Relaxed structures from a DFT study of interstitial N at the coincidence interface of tetragonal MoSi2(110) with N-terminated wurtzite AlN(000-1)

They can include metastable forms and reference structures, such as a clean host or a free molecule. Learned potentials proposed many of the starting structures, and made any amorphous part.

A periodic cell (Al36Mo27N37Si54), relaxed in r2SCAN with the first 30 atoms held:
154
Lattice="9.0347 0 0 4.4959 7.8367 0 1.1527 0.6486 26.192" pbc="T T T"
N 10.333 1.207 21.511
N 4.281 1.218 21.628
N 7.326 1.229 21.636
N 5.795 3.817 21.647
N 8.833 3.816 21.558
N 11.825 3.796 21.621
N 13.349 6.432 21.631
N 7.306 6.453 21.562
N 10.301 6.428 21.676
Al 10.304 2.911 22.219
Al 7.253 8.177 22.232
Al 4.296 2.95 22.343
Al 7.338 2.995 22.297
Al 8.756 5.531 22.294
Al 5.85 5.563 22.297
Al 11.84 5.551 22.33
Al 10.307 8.196 22.339
Al 13.354 8.193 22.272
Si 12.154 7.495 24.739
Mo 9.971 0.997 24.803
Si 7.702 2.291 24.816
Si 9.954 3.616 24.793
Mo 7.682 4.904 24.838
Si 5.426 6.222 24.814
Si 9.951 6.218 24.806
Si 7.698 7.517 24.796
Si 3.211 2.314 24.908
Si 5.39 3.575 24.898
Mo 12.213 4.898 24.947
Mo 5.437 1.001 24.951
Si 7.653 4.905 0.843
Si 12.192 7.534 0.822
Si 0.884 0.984 0.877
Si 5.412 0.988 0.882
Mo 3.151 2.298 0.948
Mo 7.673 2.3 0.88
Si 5.42 3.612 0.881
Si 9.931 3.612 0.879
Si 3.14 4.91 0.878
Mo 5.404 6.218 0.879
Mo 9.925 6.221 0.906
Si 7.666 7.524 0.882
Mo 8.803 0.337 3.136
Si 2.033 1.648 3.148
Si 6.555 1.649 3.138
Si 8.784 2.946 3.136
Mo 6.541 4.26 3.142
Si 4.288 5.573 3.132
Si 8.803 5.57 3.132
Si 6.522 6.861 3.14
Si 11.037 6.865 3.128
Mo 4.289 0.34 3.16
Si 4.278 2.948 3.152
Mo 11.055 4.257 3.153
Si 0.888 0.98 5.391
Si 5.405 0.985 5.42
Mo 3.158 2.303 5.401
Mo 7.674 2.286 5.389
Si 5.428 3.612 5.396
Si 9.933 3.607 5.381
Si 3.144 4.907 5.385
Si 7.651 4.903 5.417
Mo 5.401 6.224 5.39
Mo 9.919 6.212 5.396
Si 7.672 7.529 5.407
Si 12.181 7.526 5.392
Mo 8.805 0.327 7.64
Si 2.03 1.635 7.627
Si 8.782 2.943 7.636
Mo 6.556 4.262 7.613
Mo 11.047 4.276 7.63
Si 4.302 5.546 7.65
Si 11.033 6.867 7.645
Mo 4.301 0.325 7.672
Si 6.552 1.656 7.695
Si 4.312 2.948 7.667
Si 8.782 5.588 7.67
Si 6.522 6.86 7.69
Si 0.949 0.925 9.837
Mo 3.134 2.235 9.783
Si 9.871 3.728 9.762
Si 3.277 4.713 9.786
Mo 7.724 2.331 9.873
Si 7.611 4.942 9.913
Mo 5.354 6.144 9.881
Si 12.155 7.52 9.885
Si 5.394 1.059 9.975
Mo 9.873 6.266 9.964
Si 7.643 7.458 10.095
Si 5.501 3.544 10.437
N 3.15 1.977 11.902
Mo 10.244 2.7 11.909
Mo 11.881 5.777 11.926
Mo 8.86 0.378 12.05
Si 9.396 5.093 12.219
Si 10.756 8.032 12.209
Si 2.479 0.416 12.303
Si 7.72 2.654 12.3
Si 4.036 3.412 12.309
Si 5.318 5.901 12.3
N 8.845 5.523 13.931
N 5.781 0.356 13.97
N 7.293 2.954 14
N 5.815 5.575 13.982
N 10.358 2.92 14.125
N 4.301 3.036 14.057
N 11.819 5.59 14.141
N 7.307 8.151 14.06
N 8.828 0.351 14.204
Al 4.301 1.259 14.617
Al 7.351 6.403 14.623
Al 1.295 1.209 14.736
Al 7.306 1.196 14.697
Al 8.855 3.791 14.667
Al 2.765 3.869 14.725
Al 5.815 3.85 14.668
Al 4.271 6.449 14.725
Al 10.318 6.445 14.659
N 4.316 1.229 16.511
N 5.817 3.834 16.536
N 8.809 3.825 16.546
N 7.316 6.42 16.507
N 1.305 1.205 16.606
N 7.295 1.22 16.57
N 2.797 3.837 16.599
N 4.304 6.425 16.6
N 10.303 6.454 16.552
Al 4.306 2.961 17.201
Al 7.307 2.957 17.212
Al 10.328 2.956 17.197
Al 5.811 5.566 17.211
Al 8.817 5.565 17.198
Al 11.814 5.577 17.226
Al 7.32 8.17 17.171
Al 10.293 8.184 17.221
Al 13.312 8.175 17.202
N 7.316 8.171 19.044
N 4.307 2.952 19.083
N 7.304 2.954 19.087
N 10.326 2.96 19.063
N 5.803 5.558 19.088
N 8.818 5.568 19.071
N 11.814 5.571 19.115
N 10.304 8.176 19.108
N 13.304 8.172 19.079
Al 1.298 1.207 19.65
Al 4.301 1.216 19.742
Al 2.795 3.82 19.732
Al 8.822 3.824 19.699
Al 4.297 6.437 19.745
Al 7.311 6.44 19.702
Al 7.318 1.215 19.751
Al 5.802 3.822 19.751
Al 10.309 6.436 19.778

A periodic cell (Al36Mo27N37Si54), relaxed in r2SCAN with the first 30 atoms held:
154
Lattice="9.0347 0 0 4.4959 7.8367 0 1.1527 0.6486 26.192" pbc="T T T"
N 10.333 1.207 21.511
N 4.281 1.218 21.628
N 7.326 1.229 21.636
N 5.795 3.817 21.647
N 8.833 3.816 21.558
N 11.825 3.796 21.621
N 13.349 6.432 21.631
N 7.306 6.453 21.562
N 10.301 6.428 21.676
Al 10.304 2.911 22.219
Al 7.253 8.177 22.232
Al 4.296 2.95 22.343
Al 7.338 2.995 22.297
Al 8.756 5.531 22.294
Al 5.85 5.563 22.297
Al 11.84 5.551 22.33
Al 10.307 8.196 22.339
Al 13.354 8.193 22.272
Si 12.154 7.495 24.739
Mo 9.971 0.997 24.803
Si 7.702 2.291 24.816
Si 9.954 3.616 24.793
Mo 7.682 4.904 24.838
Si 5.426 6.222 24.814
Si 9.951 6.218 24.806
Si 7.698 7.517 24.796
Si 3.211 2.314 24.908
Si 5.39 3.575 24.898
Mo 12.213 4.898 24.947
Mo 5.437 1.001 24.951
Si 7.653 4.9 0.847
Si 12.194 7.53 0.824
Si 0.884 0.98 0.88
Si 5.411 0.982 0.886
Mo 7.674 2.295 0.887
Si 5.422 3.608 0.884
Si 9.933 3.608 0.881
Si 3.14 4.905 0.881
Mo 5.405 6.215 0.888
Mo 9.925 6.217 0.915
Si 7.668 7.521 0.885
Mo 3.153 2.293 0.955
Si 6.557 1.641 3.141
Si 8.787 2.937 3.139
Si 4.292 5.565 3.137
Si 8.806 5.562 3.14
Si 6.525 6.854 3.147
Si 11.038 6.856 3.135
Mo 4.292 0.332 3.176
Mo 8.806 0.33 3.153
Si 2.037 1.64 3.156
Si 4.28 2.939 3.164
Mo 6.543 4.25 3.157
Mo 11.058 4.249 3.167
Si 0.895 0.969 5.403
Si 5.406 0.969 5.426
Mo 3.16 2.292 5.427
Mo 7.67 2.284 5.408
Si 5.431 3.601 5.422
Si 9.935 3.595 5.388
Si 3.146 4.895 5.39
Si 7.653 4.891 5.42
Mo 5.412 6.203 5.408
Mo 9.92 6.197 5.423
Si 7.676 7.516 5.429
Si 12.186 7.513 5.402
Mo 8.817 0.307 7.629
Si 8.787 2.917 7.628
Si 4.297 5.55 7.645
Mo 4.295 0.322 7.71
Si 2.055 1.625 7.665
Si 6.564 1.624 7.688
Si 4.309 2.909 7.684
Mo 6.54 4.241 7.68
Mo 11.057 4.242 7.66
Si 8.775 5.569 7.689
Si 6.524 6.855 7.705
Si 11.032 6.851 7.661
Mo 7.777 2.25 9.813
Si 9.831 3.717 9.752
Si 3.211 4.786 9.779
Si 0.939 0.987 9.869
Mo 5.324 6.224 9.867
Si 12.133 7.523 9.871
Mo 3.223 2.256 9.954
Mo 9.859 6.234 9.965
Si 5.432 1.011 10.058
Si 5.442 3.572 10.078
Si 7.562 4.938 10.113
Si 7.655 7.457 10.12
N 6.83 3.668 11.271
Mo 10.268 2.785 11.948
Mo 11.861 5.768 11.945
Mo 8.782 0.398 12.051
Si 2.31 0.469 12.214
Si 3.688 3.403 12.218
Si 10.758 8.074 12.219
Si 9.426 5.138 12.266
Si 5.312 5.985 12.291
Si 7.796 2.723 12.383
N 4.269 3.002 13.91
N 2.808 0.352 13.953
N 5.786 0.366 13.974
N 5.805 5.598 13.958
N 8.843 5.551 13.95
N 7.314 2.971 14.064
N 8.813 0.368 14.21
N 10.335 2.956 14.16
N 11.823 5.594 14.151
Al 4.291 1.261 14.577
Al 5.782 3.85 14.591
Al 7.34 6.439 14.584
Al 1.29 1.232 14.711
Al 7.303 1.216 14.721
Al 8.845 3.829 14.719
Al 2.769 3.866 14.709
Al 4.27 6.466 14.725
Al 10.325 6.46 14.673
N 4.308 1.237 16.479
N 5.795 3.841 16.487
N 7.311 6.441 16.478
N 1.304 1.214 16.588
N 7.29 1.23 16.586
N 2.803 3.843 16.585
N 8.804 3.845 16.579
N 4.299 6.439 16.596
N 10.302 6.465 16.558
Al 4.303 2.966 17.19
Al 7.289 2.974 17.201
Al 10.33 2.965 17.192
Al 5.807 5.571 17.186
Al 8.808 5.588 17.201
Al 11.815 5.584 17.223
Al 7.314 8.183 17.161
Al 10.286 8.196 17.22
Al 13.312 8.186 17.202
N 7.315 8.178 19.035
N 4.306 2.955 19.074
N 7.296 2.962 19.081
N 10.326 2.964 19.06
N 5.803 5.561 19.071
N 8.814 5.579 19.073
N 11.813 5.575 19.112
N 10.299 8.182 19.106
N 13.304 8.178 19.078
Al 1.297 1.213 19.651
Al 4.298 1.22 19.742
Al 7.315 1.222 19.747
Al 2.794 3.824 19.731
Al 5.799 3.828 19.749
Al 8.818 3.83 19.694
Al 4.297 6.441 19.741
Al 7.306 6.446 19.7
Al 10.307 6.442 19.778

A periodic cell (Al36Mo27N37Si54), relaxed in r2SCAN with the first 30 atoms held:
154
Lattice="9.0347 0 0 4.4959 7.8367 0 1.1527 0.6486 26.192" pbc="T T T"
N 10.333 1.207 21.511
N 4.281 1.218 21.628
N 7.326 1.229 21.636
N 5.795 3.817 21.647
N 8.833 3.816 21.558
N 11.825 3.796 21.621
N 13.349 6.432 21.631
N 7.306 6.453 21.562
N 10.301 6.428 21.676
Al 10.304 2.911 22.219
Al 7.253 8.177 22.232
Al 4.296 2.95 22.343
Al 7.338 2.995 22.297
Al 8.756 5.531 22.294
Al 5.85 5.563 22.297
Al 11.84 5.551 22.33
Al 10.307 8.196 22.339
Al 13.354 8.193 22.272
Si 12.154 7.495 24.739
Mo 9.971 0.997 24.803
Si 7.702 2.291 24.816
Si 9.954 3.616 24.793
Mo 7.682 4.904 24.838
Si 5.426 6.222 24.814
Si 9.951 6.218 24.806
Si 7.698 7.517 24.796
Si 3.211 2.314 24.908
Si 5.39 3.575 24.898
Mo 12.213 4.898 24.947
Mo 5.437 1.001 24.951
Si 7.652 4.909 0.846
Si 12.193 7.54 0.823
Si 0.883 0.989 0.88
Si 5.411 0.992 0.885
Mo 7.673 2.305 0.888
Si 5.421 3.617 0.884
Si 9.932 3.618 0.881
Si 3.138 4.915 0.88
Mo 5.404 6.224 0.886
Mo 9.925 6.226 0.914
Si 7.667 7.53 0.885
Mo 3.152 2.303 0.955
Si 6.555 1.66 3.143
Si 8.784 2.956 3.141
Si 4.29 5.584 3.135
Si 8.804 5.581 3.139
Si 6.524 6.873 3.143
Si 11.037 6.875 3.133
Mo 8.806 0.348 3.153
Mo 4.291 0.351 3.176
Si 2.035 1.659 3.157
Si 4.278 2.958 3.163
Mo 6.54 4.271 3.156
Mo 11.056 4.268 3.166
Si 0.89 1.001 5.402
Si 5.405 0.999 5.426
Mo 3.159 2.32 5.426
Mo 7.667 2.313 5.409
Si 5.429 3.626 5.421
Si 9.932 3.622 5.39
Si 3.143 4.922 5.386
Si 7.651 4.917 5.416
Mo 5.409 6.232 5.407
Mo 9.919 6.223 5.421
Si 7.675 7.546 5.428
Si 12.181 7.545 5.402
Mo 8.8 0.371 7.629
Si 8.782 2.963 7.647
Si 4.29 5.598 7.626
Mo 4.287 0.357 7.705
Si 2.047 1.663 7.661
Si 6.556 1.659 7.71
Si 4.306 2.944 7.689
Mo 6.541 4.273 7.68
Mo 11.059 4.27 7.659
Si 8.773 5.605 7.679
Si 6.515 6.891 7.681
Si 11.024 6.889 7.664
Si 9.866 3.729 9.782
Si 3.244 4.799 9.752
Mo 5.302 6.265 9.806
Si 0.944 0.993 9.873
Mo 7.76 2.288 9.877
Mo 9.858 6.254 9.944
Si 12.136 7.531 9.868
Mo 3.221 2.274 9.97
Si 7.654 7.499 10.024
Si 5.525 3.58 10.095
Si 7.65 4.945 10.066
Si 5.429 1.056 10.162
N 6.268 4.846 11.251
Mo 10.273 2.756 11.947
Mo 11.866 5.742 11.947
Mo 13.333 8.119 12.053
Si 2.326 0.419 12.191
Si 3.705 3.395 12.229
Si 10.772 8.033 12.244
Si 7.795 2.53 12.313
Si 9.439 5.133 12.252
Si 5.307 5.787 12.363
N 4.265 2.967 13.916
N 8.834 5.521 13.942
N 7.313 8.149 13.941
N 7.296 2.919 13.986
N 5.783 5.55 14.042
N 10.29 8.164 13.985
N 10.33 2.914 14.151
N 11.819 5.56 14.161
N 13.326 8.142 14.212
Al 4.293 1.222 14.575
Al 5.786 3.793 14.61
Al 7.333 6.404 14.593
Al 1.298 1.189 14.702
Al 7.32 1.172 14.706
Al 2.759 3.83 14.712
Al 8.828 3.786 14.671
Al 10.317 6.419 14.678
Al 4.259 6.42 14.77
N 4.308 1.21 16.478
N 5.799 3.802 16.497
N 8.795 3.816 16.549
N 7.31 6.416 16.486
N 1.305 1.185 16.583
N 7.295 1.202 16.574
N 2.8 3.815 16.586
N 4.293 6.409 16.627
N 10.3 6.436 16.561
Al 4.3 2.936 17.193
Al 7.294 2.942 17.202
Al 10.321 2.939 17.18
Al 5.809 5.54 17.191
Al 8.805 5.556 17.194
Al 11.807 5.554 17.235
Al 7.314 8.158 17.164
Al 10.288 8.17 17.215
Al 13.314 8.162 17.206
N 7.314 8.164 19.037
N 4.305 2.94 19.076
N 7.298 2.946 19.08
N 10.322 2.95 19.051
N 5.804 5.544 19.075
N 8.813 5.561 19.068
N 11.81 5.559 19.119
N 10.3 8.168 19.103
N 13.304 8.165 19.081
Al 1.297 1.201 19.65
Al 4.298 1.206 19.742
Al 7.315 1.208 19.749
Al 2.791 3.808 19.732
Al 5.798 3.812 19.75
Al 8.818 3.816 19.694
Al 4.297 6.426 19.741
Al 7.306 6.432 19.7
Al 10.304 6.428 19.777

A periodic cell (Al36Mo27N37Si54), relaxed in r2SCAN with the first 30 atoms held:
154
Lattice="9.0347 0 0 4.4959 7.8367 0 1.1527 0.6486 26.192" pbc="T T T"
N 10.333 1.207 21.511
N 4.281 1.218 21.628
N 7.326 1.229 21.636
N 5.795 3.817 21.647
N 8.833 3.816 21.558
N 11.825 3.796 21.621
N 13.349 6.432 21.631
N 7.306 6.453 21.562
N 10.301 6.428 21.676
Al 10.304 2.911 22.219
Al 7.253 8.177 22.232
Al 4.296 2.95 22.343
Al 7.338 2.995 22.297
Al 8.756 5.531 22.294
Al 5.85 5.563 22.297
Al 11.84 5.551 22.33
Al 10.307 8.196 22.339
Al 13.354 8.193 22.272
Si 12.154 7.495 24.739
Mo 9.971 0.997 24.803
Si 7.702 2.291 24.816
Si 9.954 3.616 24.793
Mo 7.682 4.904 24.838
Si 5.426 6.222 24.814
Si 9.951 6.218 24.806
Si 7.698 7.517 24.796
Si 3.211 2.314 24.908
Si 5.39 3.575 24.898
Mo 12.213 4.898 24.947
Mo 5.437 1.001 24.951
Si 7.66 4.912 0.847
Si 12.2 7.542 0.826
Si 0.891 0.992 0.881
Si 5.418 0.994 0.884
Mo 7.681 2.308 0.888
Si 5.429 3.62 0.885
Si 9.939 3.62 0.883
Si 3.146 4.917 0.88
Mo 5.412 6.226 0.888
Mo 9.933 6.229 0.915
Si 7.674 7.532 0.887
Mo 3.16 2.305 0.956
Si 6.571 1.665 3.145
Si 8.801 2.961 3.141
Si 4.305 5.589 3.14
Si 8.819 5.586 3.141
Si 6.537 6.877 3.148
Si 11.051 6.88 3.135
Mo 4.305 0.355 3.177
Mo 8.82 0.353 3.152
Si 2.05 1.664 3.159
Si 4.293 2.963 3.163
Mo 6.556 4.274 3.158
Mo 11.072 4.273 3.169
Si 0.914 1.006 5.406
Si 5.424 1.006 5.428
Mo 3.18 2.326 5.428
Mo 7.694 2.313 5.41
Si 5.45 3.635 5.42
Si 9.957 3.632 5.394
Si 3.166 4.93 5.394
Si 7.672 4.925 5.422
Mo 5.428 6.243 5.412
Mo 9.94 6.233 5.423
Si 12.205 7.549 5.403
Si 7.694 7.551 5.424
Mo 8.838 0.361 7.647
Si 8.818 2.979 7.636
Mo 4.321 0.369 7.712
Si 2.07 1.668 7.672
Si 6.588 1.674 7.687
Si 4.321 2.954 7.692
Mo 6.567 4.286 7.661
Mo 11.09 4.291 7.665
Si 4.333 5.599 7.665
Si 8.803 5.619 7.694
Si 6.548 6.893 7.707
Si 11.062 6.897 7.66
Mo 7.786 2.351 9.83
Si 9.882 3.772 9.781
Si 3.295 4.784 9.789
Si 0.932 0.987 9.893
Mo 3.148 2.286 9.943
Mo 5.399 6.231 9.911
Si 12.174 7.558 9.883
Si 5.433 1.09 10.02
Si 7.667 4.982 10.023
Mo 9.906 6.314 9.954
Si 5.544 3.585 10.075
Si 7.689 7.504 10.102
Mo 10.195 2.72 11.92
N 5.625 3.581 11.938
Mo 11.908 5.803 11.935
Mo 8.803 0.37 12.056
Si 2.299 0.391 12.187
Si 7.17 2.597 12.232
Si 9.404 5.108 12.207
Si 5.362 5.408 12.247
Si 10.695 8.017 12.237
Si 3.859 3.346 12.303
N 8.809 5.501 13.914
N 7.267 8.128 13.942
N 4.168 2.943 14.041
N 7.231 2.888 14.018
N 5.772 5.506 13.986
N 10.234 8.139 13.995
N 10.281 2.9 14.098
N 11.784 5.556 14.14
N 13.289 8.149 14.173
Al 4.242 1.19 14.617
Al 8.769 3.756 14.633
Al 7.301 6.375 14.567
Al 1.261 1.183 14.691
Al 7.275 1.152 14.711
Al 2.684 3.833 14.732
Al 5.73 3.77 14.665
Al 4.251 6.405 14.694
Al 10.28 6.399 14.675
N 4.277 1.191 16.506
N 5.762 3.793 16.533
N 8.763 3.799 16.525
N 7.28 6.4 16.469
N 1.277 1.178 16.571
N 7.266 1.185 16.576
N 2.754 3.809 16.597
N 4.273 6.399 16.581
N 10.271 6.421 16.558
Al 4.258 2.925 17.202
Al 7.267 2.929 17.203
Al 10.282 2.929 17.184
Al 5.779 5.537 17.189
Al 8.776 5.538 17.182
Al 11.788 5.552 17.223
Al 7.281 8.139 17.164
Al 13.289 8.145 17.193
Al 10.261 8.153 17.223
N 7.294 8.155 19.037
N 4.284 2.934 19.083
N 7.282 2.938 19.081
N 10.302 2.942 19.054
N 5.786 5.541 19.073
N 8.796 5.552 19.061
N 11.797 5.556 19.112
N 10.284 8.16 19.108
N 13.288 8.156 19.072
Al 1.28 1.193 19.65
Al 4.281 1.199 19.742
Al 7.302 1.2 19.748
Al 2.773 3.805 19.73
Al 5.782 3.807 19.747
Al 8.801 3.81 19.695
Al 4.282 6.422 19.742
Al 7.292 6.424 19.699
Al 10.29 6.42 19.775

A periodic cell (Al36Mo27N37Si54), relaxed in r2SCAN with the first 30 atoms held:
154
Lattice="9.0347 0 0 4.4959 7.8367 0 1.1527 0.6486 26.192" pbc="T T T"
N 10.333 1.207 21.511
N 4.281 1.218 21.628
N 7.326 1.229 21.636
N 5.795 3.817 21.647
N 8.833 3.816 21.558
N 11.825 3.796 21.621
N 13.349 6.432 21.631
N 7.306 6.453 21.562
N 10.301 6.428 21.676
Al 10.304 2.911 22.219
Al 7.253 8.177 22.232
Al 4.296 2.95 22.343
Al 7.338 2.995 22.297
Al 8.756 5.531 22.294
Al 5.85 5.563 22.297
Al 11.84 5.551 22.33
Al 10.307 8.196 22.339
Al 13.354 8.193 22.272
Si 12.154 7.495 24.739
Mo 9.971 0.997 24.803
Si 7.702 2.291 24.816
Si 9.954 3.616 24.793
Mo 7.682 4.904 24.838
Si 5.426 6.222 24.814
Si 9.951 6.218 24.806
Si 7.698 7.517 24.796
Si 3.211 2.314 24.908
Si 5.39 3.575 24.898
Mo 12.213 4.898 24.947
Mo 5.437 1.001 24.951
Si 7.645 4.899 0.847
Si 12.186 7.529 0.824
Si 0.877 0.979 0.881
Si 5.404 0.981 0.887
Mo 7.665 2.295 0.888
Si 5.414 3.607 0.884
Si 9.925 3.607 0.881
Si 3.132 4.904 0.883
Mo 5.397 6.213 0.887
Mo 9.917 6.215 0.914
Si 7.66 7.52 0.884
Mo 3.145 2.292 0.955
Si 6.543 1.64 3.144
Si 8.771 2.934 3.143
Si 4.275 5.562 3.137
Si 8.79 5.56 3.139
Si 6.509 6.852 3.148
Si 11.024 6.853 3.135
Mo 4.277 0.329 3.175
Mo 8.791 0.327 3.151
Si 2.022 1.638 3.157
Si 4.265 2.937 3.165
Mo 6.527 4.249 3.158
Mo 11.042 4.247 3.167
Si 0.87 0.969 5.403
Si 5.386 0.967 5.42
Mo 3.138 2.286 5.426
Mo 7.65 2.276 5.412
Si 5.408 3.596 5.426
Si 9.911 3.59 5.394
Si 3.12 4.888 5.392
Si 7.63 4.885 5.417
Mo 5.384 6.206 5.407
Mo 9.899 6.193 5.421
Si 7.656 7.513 5.428
Si 12.161 7.512 5.403
Mo 8.779 0.321 7.645
Si 4.261 5.54 7.633
Mo 4.259 0.316 7.706
Si 2.016 1.62 7.66
Si 6.53 1.626 7.711
Si 4.278 2.899 7.699
Si 8.746 2.92 7.666
Mo 6.513 4.234 7.662
Mo 11.024 4.224 7.663
Si 8.759 5.564 7.684
Si 6.489 6.844 7.681
Si 11.008 6.852 7.669
Si 9.787 3.734 9.792
Si 3.195 4.748 9.771
Mo 5.294 6.168 9.828
Si 0.9 0.961 9.884
Mo 7.684 2.288 9.914
Mo 9.934 6.231 9.918
Si 12.143 7.533 9.895
Mo 3.171 2.198 9.963
Si 5.419 3.538 10.042
Si 7.651 7.426 9.984
Si 5.395 1.01 10.13
Si 7.552 4.937 10.075
Mo 10.227 2.717 11.939
N 7.495 4.949 11.93
Mo 11.91 5.793 11.918
Mo 8.816 0.31 12.057
Si 2.396 0.481 12.216
Si 3.747 3.428 12.177
Si 5.934 5.925 12.213
Si 10.789 8.117 12.215
Si 7.733 3.12 12.252
Si 9.264 5.168 12.332
N 4.302 3.02 13.895
N 2.869 0.367 13.972
N 5.836 0.385 13.973
N 7.331 3.008 13.997
N 5.866 5.63 13.994
N 10.361 2.945 14.145
N 8.936 5.573 14.066
N 11.869 5.61 14.099
N 8.855 0.367 14.169
Al 4.341 1.285 14.582
Al 5.81 3.876 14.599
Al 7.404 6.459 14.647
Al 1.334 1.229 14.702
Al 7.355 1.254 14.668
Al 8.882 3.82 14.729
Al 2.793 3.876 14.678
Al 4.324 6.464 14.688
Al 10.404 6.489 14.71
N 4.343 1.249 16.485
N 7.327 1.249 16.549
N 5.824 3.85 16.491
N 7.349 6.455 16.52
N 1.335 1.217 16.58
N 8.831 3.847 16.586
N 2.828 3.855 16.564
N 4.331 6.446 16.573
N 10.351 6.479 16.58
Al 4.327 2.979 17.186
Al 7.316 2.98 17.203
Al 10.359 2.969 17.186
Al 5.834 5.583 17.188
Al 8.849 5.593 17.209
Al 11.856 5.59 17.225
Al 7.346 8.199 17.174
Al 10.327 8.216 17.216
Al 13.337 8.193 17.184
N 7.331 8.187 19.044
N 4.32 2.963 19.071
N 7.311 2.966 19.081
N 10.344 2.969 19.056
N 5.818 5.567 19.073
N 8.835 5.583 19.078
N 11.834 5.578 19.113
N 10.319 8.191 19.103
N 13.318 8.183 19.067
Al 1.31 1.217 19.65
Al 4.315 1.228 19.743
Al 7.332 1.227 19.748
Al 2.808 3.828 19.733
Al 5.812 3.833 19.749
Al 8.834 3.833 19.693
Al 4.313 6.447 19.742
Al 7.323 6.451 19.7
Al 10.326 6.448 19.777

A periodic cell (Al36Mo27N37Si54), relaxed in r2SCAN with the first 30 atoms held:
154
Lattice="9.0347 0 0 4.4959 7.8367 0 1.1527 0.6486 26.192" pbc="T T T"
N 10.333 1.207 21.511
N 4.281 1.218 21.628
N 7.326 1.229 21.636
N 5.795 3.817 21.647
N 8.833 3.816 21.558
N 11.825 3.796 21.621
N 13.349 6.432 21.631
N 7.306 6.453 21.562
N 10.301 6.428 21.676
Al 10.304 2.911 22.219
Al 7.253 8.177 22.232
Al 4.296 2.95 22.343
Al 7.338 2.995 22.297
Al 8.756 5.531 22.294
Al 5.85 5.563 22.297
Al 11.84 5.551 22.33
Al 10.307 8.196 22.339
Al 13.354 8.193 22.272
Si 12.154 7.495 24.739
Mo 9.971 0.997 24.803
Si 7.702 2.291 24.816
Si 9.954 3.616 24.793
Mo 7.682 4.904 24.838
Si 5.426 6.222 24.814
Si 9.951 6.218 24.806
Si 7.698 7.517 24.796
Si 3.211 2.314 24.908
Si 5.39 3.575 24.898
Mo 12.213 4.898 24.947
Mo 5.437 1.001 24.951
Si 7.653 4.909 0.841
Si 12.195 7.539 0.818
Si 0.884 0.989 0.876
Si 5.413 0.992 0.879
Mo 7.675 2.305 0.886
Si 5.424 3.617 0.879
Si 9.933 3.618 0.877
Si 3.14 4.914 0.875
Mo 5.406 6.223 0.885
Mo 9.927 6.226 0.913
Si 7.669 7.529 0.879
Mo 3.154 2.302 0.953
Mo 8.809 0.348 3.147
Si 2.039 1.659 3.149
Si 6.562 1.661 3.133
Si 8.786 2.954 3.134
Si 4.293 5.583 3.128
Si 8.807 5.58 3.13
Si 6.525 6.871 3.133
Si 11.041 6.874 3.124
Mo 4.294 0.35 3.169
Si 4.28 2.957 3.152
Mo 6.544 4.269 3.154
Mo 11.059 4.266 3.162
Si 0.892 0.998 5.388
Si 5.416 1.001 5.396
Mo 3.162 2.324 5.423
Mo 7.677 2.303 5.414
Si 5.43 3.622 5.404
Si 9.939 3.622 5.376
Si 3.146 4.919 5.376
Si 7.65 4.912 5.411
Mo 5.405 6.237 5.401
Mo 9.93 6.219 5.411
Si 7.683 7.545 5.407
Si 12.187 7.544 5.392
Mo 4.293 0.36 7.649
Si 2.059 1.662 7.64
Si 8.78 2.963 7.643
Si 4.298 5.581 7.61
Si 8.789 5.6 7.644
Si 6.514 6.877 7.65
Si 11.035 6.894 7.646
Mo 8.812 0.348 7.665
Si 6.551 1.672 7.711
Si 4.318 2.938 7.71
Mo 6.541 4.286 7.654
Mo 11.073 4.268 7.665
Si 0.913 1.079 9.832
Si 9.879 3.748 9.769
Si 3.284 4.794 9.759
Si 7.714 7.509 9.81
Mo 7.719 2.357 9.905
Si 7.659 4.963 9.898
Mo 9.884 6.248 9.873
Mo 5.416 6.291 9.92
Si 12.098 7.553 9.867
Mo 3.203 2.224 9.965
Si 5.403 1.048 10.229
Si 5.545 3.638 10.359
N 6.152 6.929 11.861
Mo 8.821 0.302 11.997
Mo 10.301 2.795 11.954
Mo 11.821 5.752 11.952
Si 2.406 0.608 12.231
Si 3.836 3.414 12.231
Si 9.375 5.177 12.232
Si 7.823 2.58 12.339
Si 10.764 8.08 12.279
Si 5.205 5.587 12.371
N 8.804 5.539 13.942
N 7.307 2.919 14.009
N 4.254 2.953 13.955
N 7.305 8.18 13.954
N 10.296 8.174 14.021
N 5.739 5.479 14.053
N 10.321 2.933 14.151
N 11.788 5.562 14.16
N 13.343 8.13 14.184
Al 4.293 1.219 14.616
Al 7.282 6.404 14.552
Al 1.285 1.209 14.712
Al 7.342 1.162 14.713
Al 2.753 3.834 14.718
Al 5.781 3.752 14.659
Al 8.826 3.81 14.685
Al 10.294 6.422 14.684
Al 4.24 6.41 14.76
N 4.301 1.207 16.501
N 5.795 3.789 16.529
N 7.29 6.417 16.463
N 1.296 1.192 16.586
N 7.299 1.2 16.579
N 2.796 3.817 16.592
N 8.79 3.82 16.557
N 4.283 6.409 16.619
N 10.289 6.436 16.566
Al 4.29 2.934 17.213
Al 7.296 2.937 17.217
Al 10.316 2.944 17.189
Al 5.799 5.539 17.19
Al 8.787 5.564 17.192
Al 11.798 5.555 17.238
Al 7.302 8.152 17.165
Al 10.287 8.169 17.222
Al 13.312 8.158 17.213
N 7.308 8.162 19.037
N 4.299 2.94 19.087
N 7.297 2.944 19.088
N 10.319 2.951 19.056
N 5.798 5.544 19.073
N 8.805 5.563 19.066
N 11.805 5.559 19.12
N 10.298 8.168 19.107
N 13.301 8.163 19.083
Al 1.294 1.201 19.654
Al 4.294 1.204 19.746
Al 2.786 3.809 19.737
Al 8.815 3.818 19.697
Al 4.293 6.425 19.745
Al 7.3 6.431 19.703
Al 7.313 1.206 19.755
Al 5.795 3.812 19.753
Al 10.299 6.428 19.779
